Relaxed structures from a DFT study of the reaction B(CH3)3(g) → B(CH3)2* + CH3* (dissociative adsorption) at two bonded surface atoms (bare Si and bare Si) on otherwise H-covered Si(110)

They can include metastable forms and reference structures, such as a clean host or a free molecule. Learned potentials proposed many of the starting structures, and made any amorphous part.

A slab (BC3H31Si60), relaxed in r2SCAN+rVV10 with the first 24 atoms held:
95
Lattice="11.5311 0 0 0 10.8716 0 0 0 25" pbc="T T F"
H 0 0.499 6
H 3.844 0.499 6
H 7.687 0.499 6
H 1.922 3.578 6
H 5.766 3.578 6
H 9.609 3.578 6
H 0 5.934 6
H 3.844 5.934 6
H 7.687 5.934 6
H 1.922 9.014 6
H 5.766 9.014 6
H 9.609 9.014 6
Si 0 1.359 7.217
Si 3.844 1.359 7.217
Si 7.687 1.359 7.217
Si 1.922 2.718 7.217
Si 5.766 2.718 7.217
Si 9.609 2.718 7.217
Si 0 6.795 7.217
Si 3.844 6.795 7.217
Si 7.687 6.795 7.217
Si 1.922 8.154 7.217
Si 5.766 8.154 7.217
Si 9.609 8.154 7.217
Si 7.685 0.005 9.129
Si 1.924 4.08 9.124
Si 5.768 4.075 9.135
Si 9.61 4.078 9.129
Si 0.001 5.436 9.129
Si 3.848 5.435 9.129
Si 7.688 5.433 9.131
Si 1.919 9.513 9.13
Si 5.77 9.513 9.129
Si 9.602 9.512 9.133
Si 3.844 10.864 9.127
Si 11.527 10.87 9.131
Si 3.853 1.372 11.04
Si 7.683 1.363 11.047
Si 11.526 1.364 11.045
Si 1.919 2.72 11.041
Si 9.604 2.724 11.05
Si 3.852 6.796 11.045
Si 11.528 6.806 11.04
Si 5.776 8.147 11.043
Si 1.928 8.154 11.048
Si 5.768 2.734 11.073
Si 7.684 6.773 11.062
Si 9.602 8.153 11.055
Si 1.903 4.126 12.924
Si 0.005 0.006 12.962
Si 7.701 0.019 12.972
Si 5.722 4.029 13.045
Si 9.598 4.074 12.977
Si 3.846 5.445 12.968
Si 7.658 5.412 12.995
Si 11.5 5.458 12.961
Si 1.915 9.514 12.97
Si 5.805 9.499 12.963
Si 9.61 9.516 12.972
Si 3.869 10.827 12.961
Si 4.037 1.725 14.458
Si 1.965 2.737 14.823
Si 0.041 1.377 14.867
Si 7.654 1.403 14.862
Si 9.624 2.696 14.882
Si 3.835 6.809 14.88
Si 7.681 6.794 14.897
Si 11.524 6.812 14.882
Si 5.763 8.143 14.883
Si 9.598 8.148 14.884
Si 1.917 8.152 14.88
Si 5.847 2.909 15.179
H 2.052 3.6 16.038
H 0.078 0.515 16.087
H 7.703 0.494 16.05
H 9.639 3.584 16.084
H 0.001 5.926 16.086
H 3.822 5.936 16.09
H 7.69 5.935 16.121
H 1.922 9.041 16.083
H 5.752 9.043 16.078
H 9.596 9.022 16.097
H 5.544 0.761 17.616
H 3.941 1.52 17.8
H 7.791 2.229 17.942
H 3.777 4.187 17.895
H 7.649 4.002 17.966
C 4.978 1.533 18.145
B 5.654 2.962 18.139
H 5.244 5.177 18.072
C 7.215 3.071 18.335
C 4.764 4.24 18.362
H 4.957 1.209 19.197
H 7.385 3.071 19.423
H 4.582 4.309 19.445

A slab (BC3H31Si60), relaxed in r2SCAN+rVV10 with the first 24 atoms held:
95
Lattice="11.5311 0 0 0 10.8716 0 0 0 25" pbc="T T F"
H 0 0.499 6
H 3.844 0.499 6
H 7.687 0.499 6
H 1.922 3.578 6
H 5.766 3.578 6
H 9.609 3.578 6
H 0 5.934 6
H 3.844 5.934 6
H 7.687 5.934 6
H 1.922 9.014 6
H 5.766 9.014 6
H 9.609 9.014 6
Si 0 1.359 7.217
Si 3.844 1.359 7.217
Si 7.687 1.359 7.217
Si 1.922 2.718 7.217
Si 5.766 2.718 7.217
Si 9.609 2.718 7.217
Si 0 6.795 7.217
Si 3.844 6.795 7.217
Si 7.687 6.795 7.217
Si 1.922 8.154 7.217
Si 5.766 8.154 7.217
Si 9.609 8.154 7.217
Si 7.685 0.005 9.129
Si 1.925 4.081 9.122
Si 5.767 4.074 9.137
Si 9.611 4.078 9.13
Si 0.001 5.436 9.129
Si 3.849 5.435 9.13
Si 7.688 5.433 9.13
Si 1.92 9.513 9.131
Si 5.77 9.513 9.13
Si 9.601 9.512 9.132
Si 3.844 10.864 9.128
Si 11.527 10.869 9.13
Si 3.853 1.37 11.043
Si 7.683 1.363 11.046
Si 11.528 1.364 11.043
Si 1.921 2.72 11.036
Si 3.853 6.795 11.048
Si 11.528 6.808 11.039
Si 5.776 8.148 11.044
Si 5.767 2.734 11.078
Si 9.605 2.723 11.051
Si 7.683 6.772 11.061
Si 1.929 8.154 11.051
Si 9.601 8.152 11.053
Si 1.9 4.127 12.915
Si 0.008 0.006 12.961
Si 7.702 0.018 12.968
Si 9.597 4.074 12.979
Si 3.844 5.443 12.972
Si 7.655 5.41 12.994
Si 11.498 5.459 12.958
Si 1.918 9.513 12.974
Si 5.804 9.499 12.965
Si 9.612 9.519 12.968
Si 3.871 10.831 12.97
Si 5.718 4.025 13.055
Si 4.038 1.733 14.467
Si 1.961 2.745 14.813
Si 0.042 1.378 14.863
Si 7.657 1.397 14.861
Si 9.622 2.693 14.881
Si 3.84 6.805 14.886
Si 7.689 6.796 14.89
Si 11.525 6.811 14.88
Si 1.921 8.148 14.883
Si 5.769 8.141 14.885
Si 9.604 8.153 14.878
Si 5.854 2.908 15.195
H 7.716 0.484 16.043
H 2.025 3.622 16.017
H 0.084 0.517 16.084
H 9.628 3.574 16.091
H 3.834 5.932 16.098
H 7.714 5.938 16.11
H 11.528 5.925 16.084
H 1.923 9.036 16.087
H 5.757 9.039 16.081
H 9.599 9.025 16.092
H 3.548 4.134 17.874
H 5.88 1.061 18.049
H 3.539 2.362 18.026
H 5.852 5.492 17.978
H 7.39 4.61 18.126
H 7.409 1.961 18.187
B 5.58 3.285 18.331
C 4.008 3.283 18.381
C 6.363 1.93 18.503
C 6.351 4.649 18.461
H 3.728 3.382 19.44
H 6.385 4.891 19.534
H 6.38 1.73 19.585

A slab (BC3H31Si60), relaxed in r2SCAN+rVV10 with the first 24 atoms held:
95
Lattice="11.5311 0 0 0 10.8716 0 0 0 25" pbc="T T F"
H 0 0.499 6
H 3.844 0.499 6
H 7.687 0.499 6
H 1.922 3.578 6
H 5.766 3.578 6
H 9.609 3.578 6
H 0 5.934 6
H 3.844 5.934 6
H 7.687 5.934 6
H 1.922 9.014 6
H 5.766 9.014 6
H 9.609 9.014 6
Si 0 1.359 7.217
Si 3.844 1.359 7.217
Si 7.687 1.359 7.217
Si 1.922 2.718 7.217
Si 5.766 2.718 7.217
Si 9.609 2.718 7.217
Si 0 6.795 7.217
Si 3.844 6.795 7.217
Si 7.687 6.795 7.217
Si 1.922 8.154 7.217
Si 5.766 8.154 7.217
Si 9.609 8.154 7.217
Si 7.685 0.005 9.129
Si 1.925 4.081 9.122
Si 5.767 4.073 9.138
Si 9.61 4.078 9.13
Si 0.001 5.435 9.128
Si 3.849 5.435 9.13
Si 7.688 5.432 9.13
Si 1.92 9.513 9.131
Si 5.77 9.513 9.13
Si 9.601 9.512 9.132
Si 3.844 10.865 9.129
Si 11.527 10.869 9.13
Si 3.852 1.37 11.046
Si 7.683 1.364 11.046
Si 11.527 1.364 11.043
Si 1.92 2.72 11.037
Si 3.853 6.795 11.047
Si 11.527 6.807 11.037
Si 5.777 8.147 11.043
Si 1.929 8.153 11.049
Si 5.768 2.734 11.079
Si 9.605 2.724 11.051
Si 7.684 6.772 11.062
Si 9.601 8.152 11.052
Si 1.898 4.129 12.915
Si 0.007 0.004 12.96
Si 7.702 0.018 12.968
Si 9.597 4.075 12.978
Si 3.843 5.444 12.971
Si 7.655 5.411 12.995
Si 11.497 5.461 12.957
Si 1.916 9.51 12.972
Si 5.805 9.498 12.964
Si 9.612 9.517 12.969
Si 3.87 10.825 12.97
Si 5.719 4.028 13.055
Si 4.035 1.728 14.461
Si 1.961 2.746 14.811
Si 0.044 1.377 14.862
Si 7.659 1.398 14.86
Si 9.625 2.693 14.88
Si 3.841 6.807 14.884
Si 7.688 6.795 14.895
Si 11.525 6.81 14.881
Si 1.919 8.147 14.883
Si 5.769 8.142 14.885
Si 9.603 8.151 14.88
Si 5.849 2.902 15.186
H 7.718 0.486 16.043
H 2.032 3.617 16.019
H 0.086 0.515 16.082
H 9.632 3.573 16.089
H -0.001 5.922 16.083
H 3.834 5.934 16.097
H 7.707 5.937 16.116
H 1.922 9.038 16.085
H 5.757 9.042 16.081
H 9.6 9.025 16.092
H 3.623 4.194 17.858
H 5.525 0.887 17.958
H 7.453 4.196 18.033
H 3.359 2.459 18.141
H 7.153 1.546 18.241
H 6.051 5.285 18.158
B 5.515 3.105 18.37
C 3.959 3.325 18.428
C 6.097 1.648 18.495
C 6.477 4.341 18.505
H 3.709 3.548 19.475
H 6.008 1.381 19.56
H 6.682 4.467 19.579
